Relaxed surfaces of TaCuGe2 (P4/nmm)

Miller indices refer to the conventional cell with roughly a = 3.7 Å, c = 9.0 Å. A slab's termination, or an adsorbate's site, needn't be the most stable one. Unless it was free, the lattice is the bulk crystal's, which may come from another functional.

A (001) slab (2 Cu, 4 Ge and 2 Ta atoms), relaxed in r2SCAN with the first 4 atoms held:
8
Lattice="3.6695 0 0 0 3.6695 0 0 0 22.201" pbc="T T F"
Cu 2.752 0.917 6.263
Cu 0.917 2.752 6.263
Ge 0.917 0.917 7.846
Ta 2.752 2.752 8.639
Ge 2.752 0.917 10.668
Ge 0.917 2.752 10.668
Ta 0.917 0.917 12.711
Ge 2.752 2.752 13.486

A (001) slab (2 Cu, 4 Ge and 2 Ta atoms), relaxed in r2SCAN with the first 4 atoms held:
8
Lattice="3.6695 0 0 0 3.6695 0 0 0 22.201" pbc="T T F"
Ge 2.752 2.752 6.207
Ta 0.917 0.917 6.985
Ge 2.752 0.917 9.027
Ge 0.917 2.752 9.027
Ta 2.752 2.752 11.044
Ge 0.917 0.917 11.9
Cu 2.752 0.917 13.464
Cu 0.917 2.752 13.464

A (001) slab with Cl added as an adsorbate (1 Cl, 8 Cu, 16 Ge and 8 Ta atoms), relaxed in r2SCAN with the first 16 atoms held:
33
Lattice="7.339 0 0 0 7.339 0 0 0 22.201" pbc="T T F"
Ge 2.752 2.752 6.207
Ge 6.422 2.752 6.207
Ge 2.752 6.422 6.207
Ge 6.422 6.422 6.207
Ta 0.917 0.917 6.985
Ta 4.587 0.917 6.985
Ta 0.917 4.587 6.985
Ta 4.587 4.587 6.985
Ge 2.752 0.917 9.027
Ge 6.422 0.917 9.027
Ge 0.917 2.752 9.027
Ge 4.587 2.752 9.027
Ge 2.752 4.587 9.027
Ge 6.422 4.587 9.027
Ge 0.917 6.422 9.027
Ge 4.587 6.422 9.027
Ta 2.749 2.749 11.05
Ta 6.424 2.749 11.05
Ta 2.749 6.424 11.05
Ta 6.424 6.424 11.05
Ge 0.917 0.917 11.776
Ge 4.587 0.917 11.916
Ge 0.917 4.587 11.916
Ge 4.587 4.587 11.91
Cu 2.775 0.917 13.49
Cu 6.399 0.917 13.49
Cu 0.917 2.775 13.49
Cu 4.587 2.759 13.458
Cu 2.759 4.587 13.458
Cu 6.415 4.587 13.458
Cu 0.917 6.399 13.49
Cu 4.587 6.415 13.458
Cl 0.917 0.917 15.127

A (001) slab with Cl added as an adsorbate (1 Cl, 8 Cu, 16 Ge and 8 Ta atoms), relaxed in r2SCAN with the first 16 atoms held:
33
Lattice="7.339 0 0 0 7.339 0 0 0 22.201" pbc="T T F"
Ge 2.752 2.752 6.207
Ge 6.422 2.752 6.207
Ge 2.752 6.422 6.207
Ge 6.422 6.422 6.207
Ta 0.917 0.917 6.985
Ta 4.587 0.917 6.985
Ta 0.917 4.587 6.985
Ta 4.587 4.587 6.985
Ge 2.752 0.917 9.027
Ge 6.422 0.917 9.027
Ge 0.917 2.752 9.027
Ge 4.587 2.752 9.027
Ge 2.752 4.587 9.027
Ge 6.422 4.587 9.027
Ge 0.917 6.422 9.027
Ge 4.587 6.422 9.027
Ta 2.752 2.752 11.007
Ta 6.422 2.752 11.092
Ta 2.752 6.422 11.092
Ta 6.422 6.422 11.052
Ge 0.935 0.935 11.893
Ge 4.569 0.935 11.893
Ge 0.935 4.569 11.893
Ge 4.569 4.569 11.893
Cu 6.422 0.859 13.441
Cu 6.422 4.646 13.441
Cu 0.859 6.422 13.441
Cu 4.646 6.422 13.441
Cu 2.752 0.794 13.531
Cu 0.794 2.752 13.531
Cu 4.711 2.752 13.531
Cu 2.752 4.711 13.531
Cl 2.752 2.752 15.043

A (001) slab with Cl added as an adsorbate (1 Cl, 8 Cu, 16 Ge and 8 Ta atoms), relaxed in r2SCAN with the first 16 atoms held:
33
Lattice="7.339 0 0 0 7.339 0 0 0 22.201" pbc="T T F"
Cu 2.752 0.917 6.263
Cu 6.422 0.917 6.263
Cu 0.917 2.752 6.263
Cu 4.587 2.752 6.263
Cu 2.752 4.587 6.263
Cu 6.422 4.587 6.263
Cu 0.917 6.422 6.263
Cu 4.587 6.422 6.263
Ge 0.917 0.917 7.846
Ge 4.587 0.917 7.846
Ge 0.917 4.587 7.846
Ge 4.587 4.587 7.846
Ta 2.752 2.752 8.639
Ta 6.422 2.752 8.639
Ta 2.752 6.422 8.639
Ta 6.422 6.422 8.639
Ge 2.742 0.917 10.686
Ge 6.432 0.917 10.686
Ge 0.917 2.742 10.686
Ge 4.587 2.748 10.666
Ge 2.748 4.587 10.666
Ge 6.426 4.587 10.666
Ge 0.917 6.432 10.686
Ge 4.587 6.426 10.666
Ta 4.586 0.917 12.716
Ta 0.918 4.587 12.716
Ta 4.587 4.587 12.705
Ta 0.917 0.918 12.815
Ge 2.778 2.778 13.46
Ge 6.396 2.778 13.459
Ge 2.778 6.396 13.461
Ge 6.396 6.396 13.46
Cl 0.918 0.923 15.344

A (001) slab (8 Cu, 16 Ge and 8 Ta atoms), relaxed in r2SCAN with the first 16 atoms held:
32
Lattice="7.339 0 0 0 7.339 0 0 0 22.201" pbc="T T F"
Ge 2.752 2.752 6.207
Ge 6.422 2.752 6.207
Ge 2.752 6.422 6.207
Ge 6.422 6.422 6.207
Ta 0.917 0.917 6.985
Ta 4.587 0.917 6.985
Ta 0.917 4.587 6.985
Ta 4.587 4.587 6.985
Ge 2.752 0.917 9.027
Ge 6.422 0.917 9.027
Ge 0.917 2.752 9.027
Ge 4.587 2.752 9.027
Ge 2.752 4.587 9.027
Ge 6.422 4.587 9.027
Ge 0.917 6.422 9.027
Ge 4.587 6.422 9.027
Ta 2.751 2.751 11.05
Ta 6.423 2.751 11.05
Ta 2.751 6.423 11.05
Ta 6.423 6.423 11.05
Ge 0.917 0.917 11.9
Ge 4.587 0.917 11.894
Ge 0.917 4.587 11.894
Ge 4.587 4.587 11.897
Cu 2.753 0.917 13.458
Cu 6.421 0.917 13.458
Cu 4.587 2.75 13.458
Cu 0.917 2.753 13.458
Cu 2.75 4.587 13.458
Cu 6.424 4.587 13.458
Cu 0.917 6.421 13.458
Cu 4.587 6.424 13.458
